Relaxed crystal structures

Na3VSe4 (I-43m), relaxed in r2SCAN:
{"group": "I-43m", "cell": {"a": 7.338}, "sites": [["V", "2a", 0, 0, 0], ["Na", "6b", 0, 0.5, 0.5], ["Se", "8c", 0.1803, 0.1803, 0.1803]]}

Li3VSe4 (P-43m), relaxed in r2SCAN:
{"group": "P-43m", "cell": {"a": 6.158}, "sites": [["V", "1a", 0, 0, 0], ["Li", "3d", 0.5, 0, 0], ["Se", "4e", 0.214, 0.214, 0.214]]}

K3VSe4 (I-43m), relaxed in r2SCAN:
{"group": "I-43m", "cell": {"a": 7.942}, "sites": [["V", "2a", 0, 0, 0], ["K", "6b", 0, 0.5, 0.5], ["Se", "8c", 0.1666, 0.1666, 0.1666]]}

In3VSe4 (I-43m), relaxed in PBE:
{"group": "I-43m", "cell": {"a": 7.743}, "sites": [["V", "2a", 0, 0, 0], ["In", "6b", 0, 0.5, 0.5], ["Se", "8c", 0.1711, 0.1711, 0.1711]]}

LiVSe2 (P63/mmc), relaxed in r2SCAN:
{"group": "P6_3/mmc", "cell": {"a": 3.521, "c": 13.321}, "sites": [["Li", "2a", 0, 0, 0], ["V", "2b", 0, 0, 0.25], ["Se", "4f", "1/3", "2/3", 0.1328]]}

MnVSe (F-43m), relaxed in PBE:
{"group": "F-43m", "cell": {"a": 5.54}, "sites": [["V", "4a", 0, 0, 0], ["Se", "4b", 0.5, 0.5, 0.5], ["Mn", "4c", 0.25, 0.25, 0.25]]}

Li3Cu3V2Se8 (R3m), relaxed in r2SCAN:
{"group": "R3m", "cell": {"a": 8.059, "c": 20.926}, "sites": [["V", "3a", 0, 0, 0.012], ["V", "3a", 0, 0, 0.4934], ["Se", "3a", 0, 0, 0.1238], ["Se", "3a", 0, 0, 0.6023], ["Se", "9b", 0.1546, 0.8454, 0.9734], ["Se", "9b", 0.1582, 0.8418, 0.4584], ["Cu", "9b", 0.1656, 0.8344, 0.0874], ["Li", "9b", 0.8405, 0.1595, 0.914]]}

KCu2VSe4 (Ama2), relaxed in r2SCAN:
{"group": "Ama2", "cell": {"a": 7.625, "b": 18.711, "c": 5.565}, "sites": [["Cu", "4a", 0, 0, -0.0169], ["V", "4b", 0.25, 0.1078, -0.0007], ["Cu", "4b", 0.25, 0.1079, 0.5], ["Se", "4b", 0.25, 0.005, 0.2434], ["Se", "4b", 0.25, 0.2083, 0.2338], ["Se", "8c", 0.0007, 0.1092, 0.7612], ["K", "4b", 0.25, 0.3152, 0.7352]]}

In3VSe4 (I-43m), relaxed in r2SCAN:
{"group": "I-43m", "cell": {"a": 7.674}, "sites": [["V", "2a", 0, 0, 0], ["In", "6b", 0, 0.5, 0.5], ["Se", "8c", 0.1716, 0.1716, 0.1716]]}
